Relaxed structures from a DFT study of these cases:
- the reaction O-H* + MoCl5 → O-MoCl4* + HCl at a full inhibitor layer of (dimethylamino)trimethylsilane (bound by SiMe3(NMe2) + H* → SiC3H9* + C2H7N; 2.8 per nm²), less one molecule per cell, on amorphous SiO2 with 4.1 OH per nm²
- MoCl5 adsorbed on a full inhibitor layer of (dimethylamino)trimethylsilane (bound by SiMe3(NMe2) + H* → SiC3H9* + C2H7N; 2.8 per nm²), less one molecule per cell, on amorphous SiO2 with 4.1 OH per nm²
- the reaction O-[C3H9Si]* + MoCl5 → O-MoCl4* + [C3H9Si]Cl at a full inhibitor layer of (dimethylamino)trimethylsilane (bound by SiMe3(NMe2) + H* → SiC3H9* + C2H7N; 2.8 per nm²), less one molecule per cell, on amorphous SiO2 with 4.1 OH per nm²
- MoCl5 adsorbed on a full inhibitor layer of (dimethylamino)trimethylsilane (bound by SiMe3(NMe2) + H* → SiC3H9* + C2H7N; 2.8 per nm²) on amorphous SiO2 with 4.1 OH per nm²
- the reaction O-H* + MoCl5 → O-MoCl4* + HCl at a full inhibitor layer of (dimethylamino)trimethylsilane (bound by SiMe3(NMe2) + H* → SiC3H9* + C2H7N; 2.8 per nm²) on amorphous SiO2 with 4.1 OH per nm²
- the reaction O-[C3H9Si]* + MoCl5 → O-MoCl4* + [C3H9Si]Cl at a full inhibitor layer of (dimethylamino)trimethylsilane (bound by SiMe3(NMe2) + H* → SiC3H9* + C2H7N; 2.8 per nm²) on amorphous SiO2 with 4.1 OH per nm²

They can include metastable forms and reference structures, such as a clean host or a free molecule. Learned potentials proposed many of the starting structures, and made any amorphous part.

A slab (C9Cl5H36MoO60Si32, net moment 1 μB), relaxed in r2SCAN+rVV10 with the first 34 atoms held:
143
Lattice="12.0481 0 0 -0.1842 12.0409 0 0 0 30" pbc="T T F"
H 6.495 8.504 6
H 1.397 2.37 6.221
H 5.891 4.253 6.189
H 11.44 11.547 6.235
O 0.269 11.591 6.618
O 0.771 2.226 6.933
O 8.161 3.645 7.092
H 10.633 4.226 7.212
Si 6.606 3.958 7.436
Si 6.571 8.685 7.449
Si 0.771 0.764 7.654
O 7.192 10.182 7.744
H 2.94 4.14 7.884
Si 9.444 3.98 8.027
O 5.941 2.668 8.148
O 7.549 7.546 8.092
O 5.076 8.57 8.086
O 2.237 0.405 8.21
O 6.488 5.182 8.481
O 9.145 0.083 8.704
O 11.695 0.874 8.784
O 9.067 5.368 8.81
O 3.884 10.753 8.875
O 9.703 2.679 8.951
Si 7.654 6.183 8.968
Si 7.948 10.878 9.001
Si 3.326 0.06 9.346
Si 10.2 1.178 9.301
Si 4.285 9.267 9.312
O 8.806 9.659 9.647
O 2.968 8.441 9.835
O 6.863 11.426 10.101
O 5.329 9.28 10.562
O 2.308 11.819 10.685
Si 3.012 4.304 9.33
O 3.029 5.899 9.465
O 4.471 1.162 9.661
Si 5.357 2.516 9.658
O 4.375 3.742 9.989
O 1.796 3.616 10.153
O 7.293 6.452 10.517
Si 2.855 7.024 10.579
O 6.54 2.635 10.767
O 10.343 1.096 10.906
Si 9.223 9.475 11.205
O 1.412 6.788 11.282
O 10.707 10.012 11.467
O 11.74 3.278 11.565
O 4.137 7.043 11.591
O 9.048 3.18 11.738
Si 1.308 3.332 11.674
O 9.015 7.959 11.701
Si 7.123 11.467 11.719
Si 10.457 2.368 11.916
Si 7.675 7.081 11.944
Si 4.972 8.411 11.922
Si 7.609 2.456 11.966
Si 2.005 0.303 12.131
O 7.903 0.872 12.073
O 8.218 10.365 12.087
O 1.974 1.937 12.206
O 0.324 11.831 12.377
O 6.414 7.969 12.528
O 1.716 4.591 12.647
Si 1.186 6.137 12.758
Si 11.391 10.63 12.798
O 5.934 11.189 12.787
O 3.991 9.262 12.881
O 7.986 5.96 13.055
O 2.771 11.648 13.249
O 10.693 1.86 13.42
O 11.734 6.134 13.376
O 0.193 9.377 13.371
O 7.107 2.866 13.451
O 1.95 7.23 13.706
O 10.291 11.286 13.809
Si 3.362 10.306 13.952
Si 1.14 8.507 14.354
Si 5.951 11.302 14.432
Si 10.235 0.723 14.478
H 4.428 3.283 14.473
Si 8.341 6.183 14.632
H 5.135 4.891 14.673
O 9.702 7.067 14.72
O 6.127 0.83 14.796
Si 7.298 1.934 14.783
H 6.646 7.607 14.823
O 8.703 1.133 14.853
H 0.562 3.262 14.941
Si 11.235 6.588 14.883
O 2.258 9.547 14.869
O 4.533 10.737 14.959
H 1.849 2.076 15.217
C 4.605 4.088 15.192
O 7.131 10.499 15.164
O 8.709 4.825 15.418
O 7.1 6.941 15.352
O 0.129 7.818 15.419
H 3.629 4.469 15.496
C 1.117 2.723 15.71
H 8.031 4.186 15.724
O 11.115 0.756 15.807
O 11.392 5.403 15.965
O 7.047 2.895 16.065
H 10.598 4.857 16.052
H 1.659 3.467 16.297
H 9.96 10.178 16.403
H 9.26 8.559 16.46
Si 5.558 3.467 16.664
Cl 3.27 6.954 16.732
H 4.46 1.244 16.842
Si -0.016 1.727 16.794
Si 7.52 10.296 16.792
C 9.214 9.553 16.901
H 10.027 3.146 17.182
H 6.198 8.22 17.17
H 1.461 12.023 17.295
H 8.535 0.541 17.357
H 6.44 5.67 17.394
H 5.22 9.671 17.448
H 6.78 0.444 17.549
C 4.627 2.096 17.504
C 6.212 9.23 17.58
C 7.53 11.938 17.675
H 3.647 2.483 17.799
C 10.853 2.772 17.795
C 0.954 0.584 17.889
C 6.032 4.783 17.883
H 9.499 9.476 17.954
H 11.36 3.63 18.243
H 5.125 1.744 18.41
Cl 2.288 9.441 18.445
H 0.11 11.939 18.428
H 5.164 5.088 18.472
H 1.542 1.134 18.628
H 10.407 2.181 18.599
H 6.782 4.395 18.578
Mo 2.112 7.157 18.631
H 6.398 9.151 18.655
H 7.651 11.747 18.746
Cl 2.121 4.839 18.826
Cl -0.094 7.232 18.786
Cl 3.35 7.254 20.494

A slab (C9H36O60Si32), relaxed in r2SCAN+rVV10 with the first 34 atoms held:
137
Lattice="12.0481 0 0 -0.1842 12.0409 0 0 0 27.5" pbc="T T F"
H 6.495 8.504 6
H 1.397 2.37 6.221
H 5.891 4.253 6.189
H 11.44 11.547 6.235
O 0.269 11.591 6.618
O 0.771 2.226 6.933
O 8.161 3.645 7.092
H 10.633 4.226 7.212
Si 6.606 3.958 7.436
Si 6.571 8.685 7.449
Si 0.771 0.764 7.654
O 7.192 10.182 7.743
H 2.94 4.14 7.884
Si 9.444 3.98 8.027
O 5.941 2.668 8.148
O 7.549 7.546 8.092
O 5.076 8.57 8.086
O 2.237 0.405 8.21
O 6.488 5.182 8.481
O 9.145 0.083 8.704
O 11.695 0.874 8.784
O 9.067 5.368 8.81
O 3.884 10.753 8.875
O 9.703 2.679 8.951
Si 7.654 6.183 8.968
Si 7.948 10.878 9
Si 3.326 0.06 9.347
Si 10.2 1.178 9.301
Si 4.285 9.267 9.312
O 8.806 9.659 9.647
O 2.968 8.441 9.835
O 6.863 11.426 10.101
O 5.329 9.28 10.562
O 2.308 11.819 10.685
Si 3.013 4.302 9.33
O 3.031 5.898 9.464
O 4.471 1.162 9.661
Si 5.357 2.515 9.658
O 4.376 3.742 9.99
O 1.799 3.612 10.153
O 7.289 6.452 10.516
Si 2.856 7.023 10.578
O 6.542 2.634 10.765
O 10.34 1.096 10.906
Si 9.219 9.474 11.206
O 1.414 6.784 11.281
O 10.706 10 11.476
O 11.742 3.275 11.564
O 4.138 7.042 11.589
O 9.048 3.183 11.739
Si 1.31 3.328 11.675
O 9.01 7.958 11.701
Si 7.121 11.471 11.718
Si 10.456 2.369 11.916
Si 7.671 7.079 11.943
Si 4.972 8.41 11.922
Si 7.608 2.46 11.966
Si 1.997 0.298 12.131
O 7.903 0.875 12.077
O 8.214 10.366 12.087
O 1.974 1.933 12.211
O 0.311 11.836 12.365
O 6.412 7.966 12.53
O 1.72 4.586 12.647
Si 1.189 6.133 12.758
Si 11.39 10.629 12.801
O 5.926 11.203 12.781
O 3.993 9.262 12.882
O 7.984 5.954 13.049
O 2.748 11.632 13.255
O 10.69 1.863 13.42
O 7.1 2.873 13.448
O 11.736 6.129 13.369
O 0.21 9.393 13.382
O 1.953 7.224 13.709
O 10.285 11.287 13.806
Si 3.357 10.297 13.958
Si 1.143 8.498 14.362
Si 5.941 11.317 14.426
Si 10.227 0.724 14.474
H 4.269 3.485 14.6
Si 8.35 6.174 14.623
H 5.238 4.96 14.698
O 9.708 7.058 14.713
O 6.114 0.845 14.798
Si 7.289 1.944 14.781
H 6.628 7.561 14.812
O 8.697 1.144 14.854
Si 11.24 6.575 14.88
O 2.272 9.524 14.888
H 0.634 3.257 15.038
O 4.527 10.749 14.957
O 7.128 10.521 15.151
H 1.884 2.023 15.28
C 4.633 4.261 15.279
O 8.724 4.811 15.401
O 7.111 6.926 15.351
O 0.125 7.808 15.414
H 3.759 4.806 15.647
H 8.045 4.178 15.714
O 11.11 0.751 15.801
C 1.165 2.671 15.791
O 11.39 5.373 15.945
H 10.582 4.844 16.023
O 7.042 2.909 16.062
H 1.725 3.38 16.405
H 9.283 8.622 16.351
H 9.966 10.245 16.42
Si 5.597 3.538 16.696
H 4.411 1.36 16.846
Si -0.01 1.667 16.825
Si 7.524 10.309 16.775
C 9.222 9.58 16.863
H 6.185 8.237 17.123
H 10.072 3.13 17.208
H 1.403 11.887 17.312
H 8.513 0.562 17.354
C 4.629 2.185 17.528
H 6.688 5.628 17.453
H 5.234 9.69 17.469
H 6.76 0.441 17.553
C 6.223 9.233 17.562
C 7.519 11.946 17.672
C 10.868 2.714 17.833
C 0.913 0.469 17.905
H 3.674 2.593 17.87
C 6.139 4.813 17.928
H 9.498 9.425 17.91
H 11.378 3.546 18.323
H 5.147 1.787 18.402
H 5.272 5.25 18.429
H 0.039 11.847 18.433
H 10.382 2.11 18.603
H 6.438 9.12 18.628
H 1.516 0.989 18.654
H 6.776 4.365 18.694
H 7.647 11.75 18.741

A slab (C9H36O60Si32), relaxed in r2SCAN+rVV10 with the first 34 atoms held:
137
Lattice="12.0481 0 0 -0.1842 12.0409 0 0 0 27.5" pbc="T T F"
H 6.495 8.504 6
H 1.397 2.37 6.221
H 5.891 4.253 6.189
H 11.44 11.547 6.235
O 0.269 11.591 6.618
O 0.771 2.226 6.933
O 8.161 3.645 7.092
H 10.633 4.226 7.212
Si 6.606 3.958 7.436
Si 6.571 8.685 7.449
Si 0.771 0.764 7.654
O 7.192 10.182 7.743
H 2.94 4.14 7.884
Si 9.444 3.98 8.027
O 5.941 2.668 8.148
O 7.549 7.546 8.092
O 5.076 8.57 8.086
O 2.237 0.405 8.21
O 6.488 5.182 8.481
O 9.145 0.083 8.704
O 11.695 0.874 8.784
O 9.067 5.368 8.81
O 3.884 10.753 8.875
O 9.703 2.679 8.951
Si 7.654 6.183 8.968
Si 7.948 10.878 9
Si 3.326 0.06 9.347
Si 10.2 1.178 9.301
Si 4.285 9.267 9.312
O 8.806 9.659 9.647
O 2.968 8.441 9.835
O 6.863 11.426 10.101
O 5.329 9.28 10.562
O 2.308 11.819 10.685
Si 3.014 4.302 9.327
O 3.042 5.898 9.452
O 4.471 1.161 9.661
Si 5.356 2.515 9.656
O 4.374 3.74 9.992
O 1.797 3.615 10.149
O 7.289 6.452 10.515
Si 2.86 7.019 10.568
O 6.543 2.636 10.758
O 10.338 1.1 10.907
Si 9.211 9.479 11.212
O 1.414 6.774 11.259
O 10.691 10.013 11.503
O 11.739 3.275 11.556
O 4.138 7.037 11.583
O 9.042 3.187 11.744
Si 1.307 3.325 11.669
O 9.007 7.961 11.704
Si 7.114 11.476 11.719
Si 10.452 2.374 11.916
Si 7.671 7.077 11.942
Si 4.971 8.405 11.919
Si 7.602 2.463 11.964
Si 1.994 0.294 12.129
O 7.901 0.88 12.072
O 8.201 10.366 12.092
O 1.971 1.928 12.202
O 0.309 11.832 12.373
O 6.41 7.961 12.531
O 1.718 4.582 12.642
Si 1.185 6.129 12.736
Si 11.378 10.64 12.828
O 5.914 11.218 12.781
O 3.992 9.257 12.879
O 7.986 5.949 13.045
O 11.728 6.132 13.333
O 2.74 11.622 13.255
O 10.688 1.878 13.424
O 7.07 2.877 13.438
O 0.182 9.397 13.419
O 1.945 7.224 13.683
O 10.296 11.317 13.847
Si 3.352 10.286 13.956
Si 1.133 8.482 14.363
Si 5.927 11.327 14.426
Si 10.207 0.763 14.493
Si 8.351 6.16 14.62
H 4.238 3.526 14.673
O 9.714 7.035 14.716
O 6.082 0.855 14.804
O 8.662 1.153 14.829
Si 7.257 1.954 14.775
H 5.197 5.008 14.784
H 6.625 7.543 14.803
H 1.893 1.804 14.944
Si 11.244 6.538 14.859
O 2.27 9.504 14.883
O 4.518 10.741 14.956
O 7.122 10.538 15.145
H 0.804 3.186 15.174
O 7.114 6.916 15.348
C 4.606 4.292 15.36
O 8.721 4.792 15.39
O 0.134 7.758 15.414
C 1.37 2.408 15.691
H 8.043 4.162 15.713
H 3.734 4.825 15.752
O 11.023 0.86 15.856
H 10.565 4.779 15.927
O 11.387 5.292 15.875
O 7.025 2.92 16.057
H 2.13 2.909 16.293
H 9.305 8.657 16.279
H 9.981 10.28 16.41
H 1.341 11.293 16.56
Si 5.609 3.557 16.742
Si 0.261 1.373 16.765
C 9.238 9.595 16.827
Si 7.538 10.321 16.762
H 4.396 1.395 16.933
H 6.203 8.248 17.109
H 8.539 0.568 17.352
C 0.956 11.899 17.385
H 6.784 0.453 17.539
H 6.725 5.646 17.468
H 5.259 9.698 17.486
C 4.675 2.204 17.612
C 6.249 9.24 17.558
C 7.539 11.955 17.663
H 11.112 3.266 17.825
H 9.513 9.401 17.868
H 1.991 0.129 18.017
H 3.756 2.62 18.034
C 6.198 4.826 17.959
H 0.288 11.267 17.976
C 11.612 2.361 18.178
H 5.249 1.783 18.44
H 5.35 5.257 18.498
H 6.481 9.114 18.62
H 10.888 1.772 18.745
H 6.867 4.375 18.696
H 7.659 11.756 18.733
H 0.353 2.673 18.867

A slab (C9Cl5H36MoO60Si32, net moment 1 μB), relaxed in r2SCAN+rVV10 with the first 34 atoms held:
143
Lattice="12.0481 0 0 -0.1842 12.0409 0 0 0 30" pbc="T T F"
H 6.495 8.504 6
H 1.397 2.37 6.221
H 5.891 4.253 6.189
H 11.44 11.547 6.235
O 0.269 11.591 6.618
O 0.771 2.226 6.933
O 8.161 3.645 7.092
H 10.633 4.226 7.212
Si 6.606 3.958 7.436
Si 6.571 8.685 7.449
Si 0.771 0.764 7.654
O 7.192 10.182 7.744
H 2.94 4.14 7.884
Si 9.444 3.98 8.027
O 5.941 2.668 8.148
O 7.549 7.546 8.092
O 5.076 8.57 8.086
O 2.237 0.405 8.21
O 6.488 5.182 8.481
O 9.145 0.083 8.704
O 11.695 0.874 8.784
O 9.067 5.368 8.81
O 3.884 10.753 8.875
O 9.703 2.679 8.951
Si 7.654 6.183 8.968
Si 7.948 10.878 9.001
Si 3.326 0.06 9.346
Si 10.2 1.178 9.301
Si 4.285 9.267 9.312
O 8.806 9.659 9.647
O 2.968 8.441 9.835
O 6.863 11.426 10.101
O 5.329 9.28 10.562
O 2.308 11.819 10.685
Si 3.031 4.305 9.325
O 3.082 5.9 9.451
O 4.474 1.156 9.659
Si 5.365 2.505 9.662
O 4.383 3.73 9.997
O 1.799 3.634 10.138
O 7.28 6.471 10.504
Si 2.872 7.02 10.564
O 6.544 2.603 10.778
O 10.34 1.114 10.907
O 1.413 6.77 11.224
Si 9.179 9.455 11.217
O 11.727 3.308 11.527
O 10.653 10.015 11.488
O 4.125 7.052 11.605
Si 1.297 3.343 11.652
O 9 7.94 11.73
Si 7.102 11.467 11.724
O 9.031 3.171 11.776
Si 10.458 2.395 11.905
Si 4.974 8.414 11.934
Si 7.597 2.428 11.995
Si 7.656 7.053 11.954
Si 1.956 0.317 12.102
O 7.94 0.85 12.078
O 8.169 10.337 12.103
O 1.95 1.946 12.186
O 0.249 11.886 12.277
O 6.405 7.94 12.531
O 1.705 4.59 12.633
Si 1.169 6.129 12.696
Si 11.399 10.652 12.763
O 5.899 11.243 12.786
O 3.997 9.285 12.888
O 7.97 5.845 12.965
O 11.68 6.144 13.227
O 2.636 11.612 13.241
O 0.273 9.44 13.289
O 10.775 1.873 13.406
O 7.055 2.802 13.471
O 1.908 7.208 13.672
Si 3.304 10.311 13.94
O 10.361 11.303 13.87
Si 1.122 8.499 14.303
Si 10.251 0.762 14.425
Si 5.892 11.298 14.44
H 5.324 4.351 14.503
Si 8.49 5.696 14.495
O 9.169 4.231 14.663
Si 11.224 6.55 14.746
Si 7.338 1.954 14.85
O 9.647 6.819 14.772
O 6.234 0.784 14.882
O 8.765 1.139 14.872
O 2.249 9.495 14.879
O 4.412 10.882 14.933
H 5.344 7.722 15.133
H 3.864 3.661 15.168
O 6.912 10.3 15.181
O -0.005 7.853 15.267
C 4.741 4.263 15.425
H 6.438 5.718 15.39
O 7.325 6.057 15.543
H 9.442 4.015 15.574
H 4.351 5.248 15.695
O 11.195 0.893 15.835
O 11.623 5.345 15.761
H 11.868 1.696 15.913
Cl 1.16 2.906 16.122
C 5.236 8.113 16.146
H 10.703 9.877 16.059
O 7.114 2.848 16.153
H 4.234 8.529 16.25
H 8.736 8.272 16.372
H 0.326 10.307 16.476
Si 6.531 9.392 16.561
H 4.376 1.332 16.747
Si 5.689 3.437 16.826
H 5.315 7.273 16.841
C 11.342 10.291 16.837
Cl 2.158 6.039 17.119
H 8.42 11.701 17.066
C 8.116 8.654 17.182
Mo 0.198 4.822 17.421
Si 10.845 11.983 17.353
C 4.673 2.044 17.52
H 4.822 10.891 17.558
Cl 10.223 3.554 17.657
H 8.698 9.38 17.75
H 11.311 9.598 17.681
C 9.253 0.101 17.823
H 7.899 7.813 17.845
H 6.853 5.373 17.857
C 5.796 10.507 17.865
H 8.964 1.143 17.963
H 3.761 2.459 17.961
H 6.43 11.355 18.123
H 1.173 0.746 18.172
C 6.178 4.587 18.196
H 5.208 1.502 18.302
Cl 11.259 6.587 18.504
C 0.164 0.639 18.573
H 5.288 5.05 18.631
H 5.644 9.921 18.778
H 8.898 11.607 18.762
H 11.893 1.6 18.967
H 6.683 4.03 18.989
Cl 1.051 3.889 19.33
H 0.029 11.97 19.406

A slab (C9Cl4H35MoO60Si32, net moment 1 μB), relaxed in r2SCAN+rVV10 with the first 34 atoms held:
141
Lattice="12.0481 0 0 -0.1842 12.0409 0 0 0 30" pbc="T T F"
H 6.495 8.504 6
H 1.397 2.37 6.221
H 5.891 4.253 6.189
H 11.44 11.547 6.235
O 0.269 11.591 6.618
O 0.771 2.226 6.933
O 8.161 3.645 7.092
H 10.633 4.226 7.212
Si 6.606 3.958 7.436
Si 6.571 8.685 7.449
Si 0.771 0.764 7.654
O 7.192 10.182 7.744
H 2.94 4.14 7.884
Si 9.444 3.98 8.027
O 5.941 2.668 8.148
O 7.549 7.546 8.092
O 5.076 8.57 8.086
O 2.237 0.405 8.21
O 6.488 5.182 8.481
O 9.145 0.083 8.704
O 11.695 0.874 8.784
O 9.067 5.368 8.81
O 3.884 10.753 8.875
O 9.703 2.679 8.951
Si 7.654 6.183 8.968
Si 7.948 10.878 9.001
Si 3.326 0.06 9.346
Si 10.2 1.178 9.301
Si 4.285 9.267 9.312
O 8.806 9.659 9.647
O 2.968 8.441 9.835
O 6.863 11.426 10.101
O 5.329 9.28 10.562
O 2.308 11.819 10.685
Si 3.021 4.305 9.326
O 3.072 5.901 9.461
O 4.477 1.156 9.66
Si 5.364 2.509 9.663
O 4.371 3.728 9.995
O 1.784 3.648 10.141
O 7.288 6.472 10.508
Si 2.871 7.024 10.569
O 6.537 2.632 10.784
O 10.328 1.1 10.905
O 1.414 6.782 11.244
Si 9.185 9.465 11.214
O 11.72 3.283 11.541
O 10.665 10.012 11.459
O 4.12 7.057 11.614
Si 1.285 3.335 11.651
O 9.006 7.949 11.739
Si 7.102 11.472 11.726
O 9.038 3.165 11.785
Si 10.453 2.359 11.933
Si 4.976 8.418 11.936
Si 7.596 2.44 11.997
Si 7.664 7.06 11.954
Si 1.96 0.326 12.098
O 7.919 0.863 12.06
O 8.172 10.343 12.1
O 1.972 1.956 12.184
O 0.252 11.908 12.244
O 6.407 7.935 12.533
O 1.688 4.585 12.644
Si 1.164 6.124 12.702
Si 11.413 10.665 12.729
O 5.907 11.253 12.803
O 4.002 9.291 12.892
O 7.992 5.852 12.969
O 11.664 6.126 13.233
O 0.349 9.458 13.184
O 2.643 11.625 13.24
O 10.77 1.829 13.415
O 7.059 2.813 13.482
O 1.878 7.189 13.713
O 10.385 11.263 13.844
Si 3.31 10.326 13.939
Si 1.122 8.54 14.263
Si 10.3 0.718 14.489
Si 8.508 5.642 14.485
Si 5.892 11.322 14.456
O 9.277 4.216 14.621
Si 11.217 6.611 14.716
O 8.746 1.066 14.797
Si 7.37 1.922 14.834
O 9.639 6.781 14.826
O 6.2 0.814 14.908
H 5.082 4.261 14.878
O 2.253 9.504 14.873
O 4.414 10.885 14.943
H 5.464 7.669 15.078
O -0.077 7.957 15.194
O 6.917 10.333 15.201
H 6.45 5.597 15.377
H 9.408 3.913 15.53
O 7.341 5.91 15.558
O 11.143 0.843 15.849
H 3.816 3.521 15.817
O 11.775 5.476 15.815
C 4.704 4.153 15.902
O 7.251 2.841 16.146
C 5.304 8.073 16.079
H 4.293 8.48 16.131
H 4.359 5.13 16.25
H 8.78 8.278 16.342
H 10.723 9.86 16.257
Si 6.562 9.373 16.542
H 0.339 10.271 16.688
H 5.363 7.247 16.793
C 11.346 10.326 17.019
Si 5.947 3.345 17.066
H 4.738 1.185 17.154
C 8.161 8.658 17.151
Si 11.067 0.054 17.32
H 8.429 11.84 17.251
Cl 1.913 6.861 17.409
Mo 0.135 5.381 17.565
H 4.851 10.827 17.617
H 8.733 9.409 17.698
H 7.958 7.828 17.833
C 5.135 1.89 17.886
Cl 10.407 3.893 17.926
H 7.139 5.341 17.939
H 11.267 9.722 17.927
C 5.81 10.394 17.907
C 9.326 0.227 17.959
H 1.239 0.851 18.058
H 9.062 1.279 18.097
H 6.466 11.197 18.243
Cl 1.598 3.847 18.305
C 6.596 4.499 18.367
C 0.248 0.768 18.509
H 5.827 1.354 18.538
H 4.303 2.24 18.505
H 5.628 9.739 18.764
H 12.005 1.747 18.884
H 9.017 11.757 18.917
H 7.272 3.968 19.042
H 5.768 4.888 18.967
Cl 11.216 6.775 19.034
H 0.334 0.09 19.364

A slab (C9H36O60Si32), relaxed in r2SCAN+rVV10 with the first 34 atoms held:
137
Lattice="12.0481 0 0 -0.1842 12.0409 0 0 0 27.5" pbc="T T F"
H 6.495 8.504 6
H 1.397 2.37 6.221
H 5.891 4.253 6.189
H 11.44 11.547 6.235
O 0.269 11.591 6.618
O 0.771 2.226 6.933
O 8.161 3.645 7.092
H 10.633 4.226 7.212
Si 6.606 3.958 7.436
Si 6.571 8.685 7.449
Si 0.771 0.764 7.654
O 7.192 10.182 7.743
H 2.94 4.14 7.884
Si 9.444 3.98 8.027
O 5.941 2.668 8.148
O 7.549 7.546 8.092
O 5.076 8.57 8.086
O 2.237 0.405 8.21
O 6.488 5.182 8.481
O 9.145 0.083 8.704
O 11.695 0.874 8.784
O 9.067 5.368 8.81
O 3.884 10.753 8.875
O 9.703 2.679 8.951
Si 7.654 6.183 8.968
Si 7.948 10.878 9
Si 3.326 0.06 9.347
Si 10.2 1.178 9.301
Si 4.285 9.267 9.312
O 8.806 9.659 9.647
O 2.968 8.441 9.835
O 6.863 11.426 10.101
O 5.329 9.28 10.562
O 2.308 11.819 10.685
Si 3.025 4.303 9.328
O 3.056 5.898 9.45
O 4.474 1.16 9.663
Si 5.363 2.511 9.658
O 4.383 3.737 9.996
O 1.805 3.621 10.152
O 7.31 6.462 10.519
Si 2.867 7.019 10.568
O 6.561 2.629 10.756
O 10.329 1.073 10.904
O 1.416 6.765 11.249
Si 9.2 9.484 11.219
O 10.673 10.037 11.515
O 11.747 3.244 11.552
O 4.137 7.039 11.588
Si 1.318 3.321 11.67
O 9.018 7.967 11.725
Si 7.098 11.477 11.715
O 9.064 3.164 11.812
Si 10.479 2.324 11.919
Si 4.976 8.405 11.925
Si 7.595 2.442 11.983
Si 7.671 7.093 11.958
Si 1.994 0.291 12.131
O 7.915 0.869 12.081
O 8.172 10.358 12.093
O 1.984 1.928 12.202
O 0.3 11.848 12.374
O 6.413 7.969 12.52
O 1.702 4.581 12.648
Si 1.178 6.133 12.729
O 5.862 11.272 12.736
Si 11.367 10.658 12.838
O 3.991 9.259 12.877
O 7.979 5.949 13.037
O 11.714 6.143 13.317
O 2.729 11.614 13.258
O 10.707 1.852 13.433
O 7.06 2.882 13.447
O 0.175 9.417 13.428
H 9.39 3.843 13.609
O 1.927 7.23 13.681
O 10.286 11.328 13.864
Si 3.356 10.283 13.959
Si 1.123 8.492 14.365
Si 5.919 11.354 14.385
Si 10.193 0.766 14.527
O 9.4 4.253 14.483
Si 8.616 5.69 14.501
H 4.136 3.446 14.7
O 6.097 0.868 14.804
Si 7.25 1.996 14.821
O 8.662 1.196 14.868
Si 11.306 6.486 14.886
O 9.724 6.828 14.85
O 2.272 9.5 14.886
O 4.524 10.761 14.948
H 1.993 1.503 14.978
H 5.019 4.953 14.984
O 7.153 10.546 14.994
H 0.975 2.947 15.081
O 0.115 7.773 15.414
C 4.441 4.162 15.468
C 1.479 2.176 15.669
H 11.152 4.465 15.672
O 7.517 5.659 15.673
H 9.651 9.09 15.658
O 11.007 0.873 15.889
H 3.533 4.616 15.872
O 11.679 5.251 15.866
H 7.361 4.744 15.961
O 6.941 2.941 16.098
H 2.245 2.678 16.259
H 6.632 7.752 16.29
Si 7.558 10.045 16.541
C 9.367 9.645 16.55
H 9.977 10.55 16.597
H 1.146 11.064 16.57
H 4.374 1.106 16.815
Si 0.3 1.262 16.777
Si 5.453 3.359 16.807
H 5.427 8.88 16.929
C 6.481 8.593 16.966
H 9.618 9.027 17.417
C 0.868 11.722 17.397
H 7.937 0.307 17.469
C 4.624 1.871 17.551
C 7.2 11.44 17.723
H 6.135 11.677 17.735
H 6.24 5.504 17.811
H 11.434 3.306 17.861
H 3.699 2.193 18.039
H 6.697 8.241 17.978
H 0.18 11.173 18.044
H 1.778 11.923 17.969
C 11.784 2.326 18.194
C 5.864 4.548 18.176
H 5.255 1.425 18.322
H 10.971 1.843 18.741
H 7.483 11.151 18.739
H 4.962 4.747 18.76
H 0.556 2.494 18.896
H 6.607 4.12 18.853
